Relaxed structures: Fm-3m NbN(100) on Pm-3m CsBr(110)

8 cells of NbN(100) on 3 of CsBr(110), with [011] along [1-10]; the film is strained by +2.9% and −3.0% in the plane and +0.3% along its normal. The learned potential PET-MAD placed the film on the substrate, for up to three pairs of terminations. DFT then relaxed up to 6 Å on each side of the interface, with the rest of the substrate held and the rest of the film rigid, and the same atoms of each slab alone.

The interface (18 Br, 18 Cs, 48 N and 48 Nb atoms), relaxed in r2SCAN+rVV10:
132
Lattice="0 6.04 0 -12.8127 0 0 0 0 43.2" pbc="T T F"
Cs -8.541 3.019 6.894
Cs -4.271 3.019 6.894
Cs 0 3.019 6.894
Br -10.678 6.035 6.881
Br -6.407 6.035 6.881
Br -2.136 6.035 6.881
Cs -12.802 0.009 9.905
Cs -8.531 0.009 9.905
Cs -4.26 0.009 9.905
Br -10.686 3.018 9.899
Br -6.415 3.018 9.899
Br -2.144 3.018 9.899
Br -10.677 0 12.934
Br -6.406 0 12.934
Br -2.135 0 12.934
Cs -8.542 3.02 12.934
Cs -4.271 3.02 12.934
Cs 0 3.02 12.934
Cs -8.542 0 15.954
Cs -4.271 0 15.954
Cs 0 0 15.954
Br -10.677 3.02 15.954
Br -6.406 3.02 15.954
Br -2.135 3.02 15.954
Br -2.137 6.034 18.93
Cs -12.808 3.015 18.978
Cs -8.547 3.015 19.007
Cs -4.283 3.014 18.971
Br -10.682 6.035 18.956
Br -6.411 6.035 18.951
Br -2.152 3.003 21.862
Cs -12.787 6.037 21.895
Cs -8.546 6.03 21.897
Cs -4.314 6.026 21.883
Br -10.566 3.009 22.119
Br -6.523 3.01 22.109
N -8.53 1.45 24.909
N -8.545 4.541 24.899
N -2.142 4.532 24.937
N -11.794 1.48 24.998
N -5.306 1.487 24.983
N -2.124 1.462 24.955
N -11.776 4.502 25.003
N -5.294 4.507 24.998
Nb -10.11 2.985 25.169
Nb -6.948 3.017 25.159
Nb -3.672 2.991 25.251
Nb -0.58 3.014 25.253
Nb -10.178 6.023 25.28
Nb -6.894 6.017 25.282
Nb -3.702 6.03 25.314
Nb -0.56 6.004 25.321
Nb -8.583 1.625 27.206
Nb -8.598 4.35 27.185
Nb -11.775 1.339 27.27
Nb -5.404 1.337 27.261
Nb -2.177 1.618 27.28
N -10.328 2.996 27.296
N -6.853 2.99 27.293
N -3.931 2.996 27.314
N -0.43 2.989 27.322
Nb -2.186 4.364 27.261
Nb -11.774 4.643 27.292
Nb -5.399 4.634 27.284
N -10.03 6.009 27.339
N -7.149 6.013 27.321
N -3.648 6.008 27.36
N -0.719 6.023 27.353
N -8.359 1.522 29.426
N -8.645 4.522 29.427
Nb -10.069 0.154 29.549
Nb -3.698 0.163 29.548
N -11.832 1.506 29.481
N -5.456 1.511 29.472
N -1.959 1.517 29.469
Nb -10.091 2.87 29.523
Nb -3.709 2.865 29.528
Nb -6.907 3.178 29.538
Nb -0.48 3.18 29.549
N -11.552 4.533 29.483
N -5.172 4.535 29.478
N -2.239 4.525 29.464
Nb -6.927 5.895 29.505
Nb -0.494 5.882 29.516
Nb -11.819 1.486 31.673
Nb -8.616 1.486 31.673
Nb -5.413 1.486 31.673
Nb -2.209 1.486 31.673
N -10.217 2.996 31.673
N -7.014 2.996 31.673
N -3.811 2.996 31.673
N -0.608 2.996 31.673
Nb -11.819 4.506 31.673
Nb -8.616 4.506 31.673
Nb -5.413 4.506 31.673
Nb -2.209 4.506 31.673
N -10.217 6.016 31.673
N -7.014 6.016 31.673
N -3.811 6.016 31.673
N -0.608 6.016 31.673
N -11.817 1.484 33.839
N -8.614 1.484 33.839
N -5.411 1.484 33.839
N -2.207 1.484 33.839
N -11.817 4.504 33.839
N -8.614 4.504 33.839
N -5.411 4.504 33.839
N -2.207 4.504 33.839
Nb -10.216 2.994 34.028
Nb -7.013 2.994 34.028
Nb -3.81 2.994 34.028
Nb -0.606 2.994 34.028
Nb -10.216 6.014 34.028
Nb -7.013 6.014 34.028
Nb -3.81 6.014 34.028
Nb -0.606 6.014 34.028
Nb -11.818 1.484 35.953
Nb -8.614 1.484 35.953
Nb -5.411 1.484 35.953
Nb -2.208 1.484 35.953
Nb -11.818 4.504 35.953
Nb -8.614 4.504 35.953
Nb -5.411 4.504 35.953
Nb -2.208 4.504 35.953
N -10.213 2.995 36.222
N -7.01 2.995 36.222
N -3.807 2.995 36.222
N -0.603 2.995 36.222
N -10.213 6.015 36.222
N -7.01 6.015 36.222
N -3.807 6.015 36.222
N -0.603 6.015 36.222

The strained slab of Fm-3m NbN(100) alone (48 N and 48 Nb atoms), relaxed in r2SCAN+rVV10:
96
Lattice="0 6.04 0 -12.8127 0 0 0 0 25.6" pbc="T T F"
N -11.923 1.532 7.159
N -8.704 1.506 7.173
N -5.517 1.532 7.16
N -2.298 1.506 7.173
N -11.907 4.527 7.173
N -5.501 4.526 7.173
N -8.72 4.552 7.16
N -2.313 4.553 7.159
Nb -10.327 0.026 7.475
Nb -7.083 0.005 7.48
Nb -3.92 0.026 7.475
Nb -0.676 0.005 7.48
Nb -10.286 3.025 7.48
Nb -7.124 3.046 7.475
Nb -3.879 3.025 7.48
Nb -0.717 3.046 7.475
N -10.216 0.004 9.543
N -7.307 0.011 9.536
N -3.81 0.004 9.543
N -0.901 0.012 9.536
Nb -11.967 1.373 9.466
Nb -5.561 1.372 9.466
Nb -8.757 1.654 9.489
Nb -2.351 1.654 9.489
N -10.51 3.031 9.536
N -7.013 3.023 9.543
N -4.104 3.031 9.536
N -0.607 3.024 9.543
Nb -8.764 4.392 9.466
Nb -2.358 4.392 9.466
Nb -11.961 4.674 9.489
Nb -5.554 4.674 9.489
N -12.02 1.541 11.676
N -5.613 1.541 11.676
N -8.532 1.552 11.681
N -2.126 1.552 11.681
Nb -10.283 2.904 11.735
Nb -3.876 2.904 11.735
N -11.735 4.572 11.681
N -8.816 4.561 11.676
N -5.329 4.572 11.681
N -2.41 4.561 11.676
Nb -7.079 5.924 11.735
Nb -0.673 5.924 11.735
Nb -10.264 0.194 11.765
Nb -3.858 0.193 11.765
Nb -7.061 3.213 11.765
Nb -0.655 3.214 11.765
N -10.388 0.009 13.89
N -7.185 0.009 13.89
N -3.982 0.009 13.89
N -0.779 0.009 13.89
Nb -11.99 1.519 13.89
Nb -8.786 1.519 13.89
Nb -5.583 1.519 13.89
Nb -2.38 1.519 13.89
N -10.388 3.029 13.89
N -7.185 3.029 13.89
N -3.982 3.029 13.89
N -0.779 3.029 13.89
Nb -11.99 4.539 13.89
Nb -8.786 4.539 13.89
Nb -5.583 4.539 13.89
Nb -2.38 4.539 13.89
N -11.988 1.517 16.056
N -8.785 1.517 16.056
N -5.581 1.517 16.056
N -2.378 1.517 16.056
N -11.988 4.537 16.056
N -8.785 4.537 16.056
N -5.581 4.537 16.056
N -2.378 4.537 16.056
Nb -10.387 0.007 16.245
Nb -7.184 0.007 16.245
Nb -3.98 0.007 16.245
Nb -0.777 0.007 16.245
Nb -10.387 3.027 16.245
Nb -7.184 3.027 16.245
Nb -3.98 3.027 16.245
Nb -0.777 3.027 16.245
Nb -11.988 1.518 18.17
Nb -8.785 1.518 18.17
Nb -5.582 1.518 18.17
Nb -2.379 1.518 18.17
Nb -11.988 4.537 18.17
Nb -8.785 4.537 18.17
Nb -5.582 4.537 18.17
Nb -2.379 4.537 18.17
N -10.384 0.009 18.44
N -7.181 0.009 18.44
N -3.977 0.009 18.44
N -0.774 0.009 18.44
N -10.384 3.029 18.44
N -7.181 3.029 18.44
N -3.977 3.029 18.44
N -0.774 3.029 18.44
